Relaxed structures from a DFT study of the reaction Zn* + BCl3(g) → [1 B in Zn's place, with 1 Cl adsorbed]* + ZnCl2(g) at a top Zn atom (originally bonded to 3 O) on bare wurtzite ZnO(10-10)

They can include metastable forms and reference structures, such as a clean host or a free molecule. Learned potentials proposed many of the starting structures, and made any amorphous part.

A slab (BClO64Zn63), relaxed in r2SCAN+rVV10 with the first 64 atoms held:
129
Lattice="12.232 0 0 -5.4269 10.9622 0 0 0 30" pbc="T T F"
O 2.527 0.332 6
O 8.643 0.332 6
O 4.228 3.072 6
O 10.344 3.072 6
O -0.187 5.813 6
O 5.929 5.813 6
O 1.514 8.554 6
O 7.63 8.554 6
Zn 0.992 1.289 6.344
Zn 7.108 1.289 6.344
Zn 2.693 4.03 6.344
Zn 8.809 4.03 6.344
Zn -1.722 6.77 6.344
Zn 4.394 6.77 6.344
Zn -0.02 9.511 6.344
Zn 6.096 9.511 6.344
Zn 3.892 1.382 6.815
Zn 10.008 1.382 6.815
Zn -0.522 4.123 6.815
Zn 5.593 4.123 6.815
Zn 1.179 6.863 6.815
Zn 7.295 6.863 6.815
Zn -3.236 9.604 6.815
Zn 2.88 9.604 6.815
O 5.562 0.35 6.964
O 11.678 0.35 6.964
O 1.147 3.091 6.964
O 7.263 3.091 6.964
O 2.848 5.832 6.964
O 8.964 5.832 6.964
O -1.566 8.572 6.964
O 4.55 8.572 6.964
O 3.349 1.715 8.765
O 9.465 1.715 8.765
O -1.066 4.455 8.765
O 5.05 4.455 8.765
O 0.635 7.196 8.765
O 6.751 7.196 8.765
O -3.779 9.936 8.765
O 2.336 9.936 8.765
Zn 6.102 0.01 8.878
Zn 12.218 0.01 8.878
Zn 1.687 2.75 8.878
Zn 7.803 2.75 8.878
Zn 3.389 5.491 8.878
Zn 9.505 5.491 8.878
Zn -1.026 8.231 8.878
Zn 5.09 8.231 8.878
Zn 3.021 0.02 9.675
Zn 9.136 0.02 9.675
Zn 4.722 2.76 9.675
Zn 10.838 2.76 9.675
Zn 0.307 5.501 9.675
Zn 6.423 5.501 9.675
Zn 2.008 8.242 9.675
Zn 8.124 8.242 9.675
O 0.285 1.722 9.758
O 6.401 1.722 9.758
O 1.986 4.463 9.758
O 8.102 4.463 9.758
O -2.428 7.203 9.758
O 3.688 7.203 9.758
O -0.727 9.944 9.758
O 5.389 9.944 9.758
O 7.6 8.576 11.537
O 2.489 0.343 11.57
O 8.63 0.351 11.565
Zn 6.947 1.401 11.643
O 4.193 3.092 11.562
O 10.32 3.081 11.565
Zn 2.518 4.128 11.647
Zn 8.635 4.099 11.624
O -0.227 5.835 11.564
O 5.874 5.816 11.59
Zn -1.894 6.879 11.622
Zn 4.195 6.872 11.648
O 1.498 8.563 11.567
Zn -0.179 9.611 11.621
Zn 5.928 9.623 11.635
Zn 0.82 1.399 11.652
Zn 7.305 6.854 12.341
Zn -0.524 4.124 12.446
Zn 2.899 9.601 12.449
O 5.578 0.331 12.509
Zn 3.909 1.364 12.482
Zn 10.037 1.366 12.462
O 7.258 3.1 12.547
Zn 5.571 4.087 12.511
O 8.947 5.821 12.496
Zn 1.143 6.878 12.473
O -1.578 8.582 12.508
Zn -3.237 9.623 12.463
O 11.702 0.327 12.578
O 1.13 3.1 12.554
O 2.809 5.842 12.556
O 4.574 8.56 12.562
O 3.411 1.738 14.31
O -3.993 9.461 14.335
O 2.308 9.949 14.341
Zn 6.066 0.046 14.443
O 9.465 1.773 14.351
O -1.107 4.504 14.373
O 5.098 4.532 14.427
Zn 9.453 5.513 14.417
O 0.488 7.263 14.388
O 6.973 7.391 14.417
Zn 1.747 2.723 14.496
Zn 7.772 2.8 14.507
Zn 3.387 5.504 14.491
Zn 5.098 8.307 14.512
Zn -1.205 8.371 14.456
Zn 6.829 10.872 14.536
B 8.195 8.115 14.617
Zn -1.168 2.65 14.937
Zn 0.479 5.426 14.936
O -2.897 7.429 14.927
Zn 2.116 8.141 14.947
Zn 6.623 5.521 14.983
Zn 3.823 10.94 14.976
O 0.35 1.649 15.24
O 6.394 1.739 15.233
O 3.706 7.23 15.242
Zn 4.822 2.791 15.31
O 1.995 4.462 15.266
O 8.125 4.508 15.316
O -0.729 9.952 15.342
O 5.351 9.981 15.35
Zn 3.596 0.402 15.725
Cl 3.701 2.01 17.298

A slab (BClO64Zn63), relaxed in r2SCAN+rVV10 with the first 64 atoms held:
129
Lattice="12.232 0 0 -5.4269 10.9622 0 0 0 30" pbc="T T F"
O 2.527 0.332 6
O 8.643 0.332 6
O 4.228 3.072 6
O 10.344 3.072 6
O -0.187 5.813 6
O 5.929 5.813 6
O 1.514 8.554 6
O 7.63 8.554 6
Zn 0.992 1.289 6.344
Zn 7.108 1.289 6.344
Zn 2.693 4.03 6.344
Zn 8.809 4.03 6.344
Zn -1.722 6.77 6.344
Zn 4.394 6.77 6.344
Zn -0.02 9.511 6.344
Zn 6.096 9.511 6.344
Zn 3.892 1.382 6.815
Zn 10.008 1.382 6.815
Zn -0.522 4.123 6.815
Zn 5.593 4.123 6.815
Zn 1.179 6.863 6.815
Zn 7.295 6.863 6.815
Zn -3.236 9.604 6.815
Zn 2.88 9.604 6.815
O 5.562 0.35 6.964
O 11.678 0.35 6.964
O 1.147 3.091 6.964
O 7.263 3.091 6.964
O 2.848 5.832 6.964
O 8.964 5.832 6.964
O -1.566 8.572 6.964
O 4.55 8.572 6.964
O 3.349 1.715 8.765
O 9.465 1.715 8.765
O -1.066 4.455 8.765
O 5.05 4.455 8.765
O 0.635 7.196 8.765
O 6.751 7.196 8.765
O -3.779 9.936 8.765
O 2.336 9.936 8.765
Zn 6.102 0.01 8.878
Zn 12.218 0.01 8.878
Zn 1.687 2.75 8.878
Zn 7.803 2.75 8.878
Zn 3.389 5.491 8.878
Zn 9.505 5.491 8.878
Zn -1.026 8.231 8.878
Zn 5.09 8.231 8.878
Zn 3.021 0.02 9.675
Zn 9.136 0.02 9.675
Zn 4.722 2.76 9.675
Zn 10.838 2.76 9.675
Zn 0.307 5.501 9.675
Zn 6.423 5.501 9.675
Zn 2.008 8.242 9.675
Zn 8.124 8.242 9.675
O 0.285 1.722 9.758
O 6.401 1.722 9.758
O 1.986 4.463 9.758
O 8.102 4.463 9.758
O -2.428 7.203 9.758
O 3.688 7.203 9.758
O -0.727 9.944 9.758
O 5.389 9.944 9.758
O 7.59 8.576 11.525
O 2.482 0.347 11.574
O 8.626 0.356 11.562
Zn 6.944 1.396 11.643
O 4.185 3.064 11.585
O 10.326 3.072 11.574
Zn 2.521 4.128 11.638
Zn 8.643 4.087 11.624
O -0.22 5.83 11.56
O 5.872 5.84 11.574
Zn -1.89 6.864 11.613
Zn 4.19 6.893 11.647
O 1.497 8.574 11.568
Zn -0.176 9.631 11.63
Zn 5.931 9.642 11.649
Zn 0.794 1.388 11.669
Zn 7.309 6.863 12.337
Zn -0.51 4.119 12.444
Zn 5.582 4.11 12.439
Zn -3.234 9.606 12.431
O 5.565 0.357 12.53
Zn 3.871 1.344 12.525
Zn 10.054 1.342 12.469
O 1.147 3.098 12.548
O 7.247 3.101 12.545
O 2.815 5.841 12.543
O 8.939 5.818 12.484
Zn 1.149 6.879 12.462
O -1.571 8.569 12.482
Zn 2.895 9.613 12.458
O 11.707 0.317 12.619
O 4.571 8.571 12.564
O 9.4 1.762 14.333
O -3.974 9.471 14.297
O 2.306 9.96 14.348
O 3.349 1.633 14.432
O 5.102 4.534 14.367
O -1.106 4.561 14.355
Zn 9.442 5.536 14.409
O 0.534 7.227 14.384
O 6.987 7.403 14.411
Zn -1.152 8.311 14.419
Zn 6.049 0.046 14.483
Zn 1.713 2.717 14.501
Zn 7.745 2.806 14.51
Zn 3.392 5.515 14.471
Zn 5.116 8.319 14.506
B -4.019 8.126 14.605
Zn -5.356 10.886 14.732
Zn -1.289 2.719 14.902
Zn 0.515 5.39 14.948
O -2.882 7.441 14.912
Zn 2.14 8.149 14.944
Zn 4.839 2.709 14.975
Zn 6.617 5.531 14.968
Zn 3.835 10.936 14.985
O 0.235 1.753 15.165
O 3.728 7.228 15.23
O -0.744 9.938 15.243
O 6.384 1.743 15.3
O 2.045 4.438 15.281
O 8.118 4.515 15.301
O 5.345 9.971 15.381
Zn -2.263 10.941 15.593
Cl -3.699 10.858 17.182

A slab (BClO64Zn63), relaxed in r2SCAN+rVV10 with the first 64 atoms held:
129
Lattice="12.232 0 0 -5.4269 10.9622 0 0 0 30" pbc="T T F"
O 2.527 0.332 6
O 8.643 0.332 6
O 4.228 3.072 6
O 10.344 3.072 6
O -0.187 5.813 6
O 5.929 5.813 6
O 1.514 8.554 6
O 7.63 8.554 6
Zn 0.992 1.289 6.344
Zn 7.108 1.289 6.344
Zn 2.693 4.03 6.344
Zn 8.809 4.03 6.344
Zn -1.722 6.77 6.344
Zn 4.394 6.77 6.344
Zn -0.02 9.511 6.344
Zn 6.096 9.511 6.344
Zn 3.892 1.382 6.815
Zn 10.008 1.382 6.815
Zn -0.522 4.123 6.815
Zn 5.593 4.123 6.815
Zn 1.179 6.863 6.815
Zn 7.295 6.863 6.815
Zn -3.236 9.604 6.815
Zn 2.88 9.604 6.815
O 5.562 0.35 6.964
O 11.678 0.35 6.964
O 1.147 3.091 6.964
O 7.263 3.091 6.964
O 2.848 5.832 6.964
O 8.964 5.832 6.964
O -1.566 8.572 6.964
O 4.55 8.572 6.964
O 3.349 1.715 8.765
O 9.465 1.715 8.765
O -1.066 4.455 8.765
O 5.05 4.455 8.765
O 0.635 7.196 8.765
O 6.751 7.196 8.765
O -3.779 9.936 8.765
O 2.336 9.936 8.765
Zn 6.102 0.01 8.878
Zn 12.218 0.01 8.878
Zn 1.687 2.75 8.878
Zn 7.803 2.75 8.878
Zn 3.389 5.491 8.878
Zn 9.505 5.491 8.878
Zn -1.026 8.231 8.878
Zn 5.09 8.231 8.878
Zn 3.021 0.02 9.675
Zn 9.136 0.02 9.675
Zn 4.722 2.76 9.675
Zn 10.838 2.76 9.675
Zn 0.307 5.501 9.675
Zn 6.423 5.501 9.675
Zn 2.008 8.242 9.675
Zn 8.124 8.242 9.675
O 0.285 1.722 9.758
O 6.401 1.722 9.758
O 1.986 4.463 9.758
O 8.102 4.463 9.758
O -2.428 7.203 9.758
O 3.688 7.203 9.758
O -0.727 9.944 9.758
O 5.389 9.944 9.758
O -0.214 5.826 11.542
O 7.582 8.58 11.542
O 2.468 0.334 11.58
O 8.61 0.348 11.571
Zn 0.787 1.396 11.645
O 4.193 3.091 11.569
O 10.33 3.084 11.561
Zn 2.508 4.138 11.637
Zn 8.658 4.116 11.641
O 5.897 5.86 11.58
Zn -1.873 6.857 11.636
Zn 4.201 6.896 11.645
O 1.494 8.555 11.561
Zn -0.172 9.598 11.641
Zn 5.901 9.625 11.633
Zn 6.928 1.394 11.652
Zn 3.885 1.374 12.442
Zn 5.595 4.128 12.442
Zn 7.359 6.842 12.353
Zn -3.192 9.551 12.354
O 5.543 0.343 12.538
Zn 9.994 1.396 12.471
O 1.135 3.086 12.523
O 7.255 3.101 12.538
Zn -0.519 4.15 12.489
O 2.841 5.835 12.523
O 8.976 5.817 12.545
Zn 1.153 6.843 12.49
O -1.555 8.557 12.544
Zn 2.858 9.606 12.471
O 11.661 0.336 12.566
O 4.548 8.584 12.566
O -1.083 4.487 14.344
O 0.6 7.199 14.346
O 3.286 1.667 14.353
O 9.435 1.785 14.374
O 5.067 4.536 14.353
O 6.979 7.51 14.39
O -3.958 9.595 14.39
O 2.262 9.934 14.374
Zn 6.001 0.007 14.513
Zn 1.645 2.798 14.467
Zn 7.759 2.839 14.513
Zn 3.326 5.504 14.466
Zn 5.079 8.337 14.505
Zn 6.69 10.932 14.505
Zn -2.706 5.541 14.56
B -4.024 8.192 14.615
Zn -1.065 8.187 14.558
Zn 4.825 2.699 14.937
Zn 6.567 5.592 14.926
O -2.909 7.499 14.878
Zn -2.422 10.816 14.927
Zn -1.198 2.69 14.968
Zn 2.161 8.099 14.968
Zn 3.747 10.961 14.998
O 0.325 1.655 15.248
O 6.375 1.736 15.243
O 3.765 7.195 15.247
O 1.962 4.476 15.258
O 8.055 4.571 15.27
O -0.847 9.935 15.27
Zn 0.373 5.461 15.419
O 5.288 10.005 15.364
Cl -0.941 6.27 16.986

A slab (BClO64Zn63), relaxed in r2SCAN+rVV10 with the first 64 atoms held:
129
Lattice="12.232 0 0 -5.4269 10.9622 0 0 0 30" pbc="T T F"
O 2.527 0.332 6
O 8.643 0.332 6
O 4.228 3.072 6
O 10.344 3.072 6
O -0.187 5.813 6
O 5.929 5.813 6
O 1.514 8.554 6
O 7.63 8.554 6
Zn 0.992 1.289 6.344
Zn 7.108 1.289 6.344
Zn 2.693 4.03 6.344
Zn 8.809 4.03 6.344
Zn -1.722 6.77 6.344
Zn 4.394 6.77 6.344
Zn -0.02 9.511 6.344
Zn 6.096 9.511 6.344
Zn 3.892 1.382 6.815
Zn 10.008 1.382 6.815
Zn -0.522 4.123 6.815
Zn 5.593 4.123 6.815
Zn 1.179 6.863 6.815
Zn 7.295 6.863 6.815
Zn -3.236 9.604 6.815
Zn 2.88 9.604 6.815
O 5.562 0.35 6.964
O 11.678 0.35 6.964
O 1.147 3.091 6.964
O 7.263 3.091 6.964
O 2.848 5.832 6.964
O 8.964 5.832 6.964
O -1.566 8.572 6.964
O 4.55 8.572 6.964
O 3.349 1.715 8.765
O 9.465 1.715 8.765
O -1.066 4.455 8.765
O 5.05 4.455 8.765
O 0.635 7.196 8.765
O 6.751 7.196 8.765
O -3.779 9.936 8.765
O 2.336 9.936 8.765
Zn 6.102 0.01 8.878
Zn 12.218 0.01 8.878
Zn 1.687 2.75 8.878
Zn 7.803 2.75 8.878
Zn 3.389 5.491 8.878
Zn 9.505 5.491 8.878
Zn -1.026 8.231 8.878
Zn 5.09 8.231 8.878
Zn 3.021 0.02 9.675
Zn 9.136 0.02 9.675
Zn 4.722 2.76 9.675
Zn 10.838 2.76 9.675
Zn 0.307 5.501 9.675
Zn 6.423 5.501 9.675
Zn 2.008 8.242 9.675
Zn 8.124 8.242 9.675
O 0.285 1.722 9.758
O 6.401 1.722 9.758
O 1.986 4.463 9.758
O 8.102 4.463 9.758
O -2.428 7.203 9.758
O 3.688 7.203 9.758
O -0.727 9.944 9.758
O 5.389 9.944 9.758
O 8.611 0.334 11.545
O 10.33 3.088 11.545
O 7.587 8.565 11.538
O 2.49 0.342 11.581
Zn 0.81 1.413 11.643
O 4.175 3.095 11.567
Zn 2.494 4.142 11.641
Zn 8.642 4.077 11.633
O -0.211 5.794 11.595
O 5.883 5.861 11.576
Zn -1.865 6.839 11.609
Zn 4.186 6.898 11.647
O 1.524 8.583 11.599
Zn -0.148 9.625 11.627
Zn 5.898 9.606 11.629
Zn 6.953 1.393 11.658
Zn 3.911 1.374 12.449
Zn 10.036 1.355 12.445
Zn 5.588 4.125 12.433
Zn 7.34 6.84 12.358
Zn -3.219 9.569 12.355
O 11.715 0.31 12.525
O 1.123 3.107 12.54
O 7.232 3.106 12.537
O 2.818 5.841 12.542
O 8.972 5.808 12.508
Zn 1.158 6.876 12.466
O -1.558 8.562 12.49
O 5.564 0.343 12.558
Zn -0.574 4.089 12.551
O 4.548 8.571 12.565
Zn 2.892 9.665 12.568
O 9.432 1.773 14.206
O 5.071 4.542 14.344
O 3.29 1.66 14.353
Zn 9.462 5.498 14.446
O 0.58 7.206 14.417
O 7.027 7.486 14.397
Zn -1.082 8.258 14.42
O -3.908 9.56 14.393
Zn 6.05 0.025 14.544
Zn 12.089 0 14.486
Zn 1.629 2.753 14.474
Zn 7.8 2.786 14.525
O -1.123 4.447 14.484
Zn 3.363 5.513 14.468
Zn 5.073 8.351 14.503
O 2.34 10.004 14.475
B -3.976 8.162 14.632
Zn 4.817 2.712 14.939
Zn 6.572 5.576 14.931
O -2.853 7.458 14.919
Zn -2.406 10.818 14.935
Zn 0.473 5.361 14.988
Zn 2.182 8.174 14.983
O 0.286 1.679 15.216
O 3.749 7.202 15.247
O 6.357 1.761 15.26
Zn 10.842 2.593 15.341
O 2.035 4.433 15.292
O 8.053 4.551 15.266
O -0.82 9.929 15.265
O 5.295 10.002 15.315
Zn 9.199 0.167 15.367
Cl 9.592 1.713 17.132
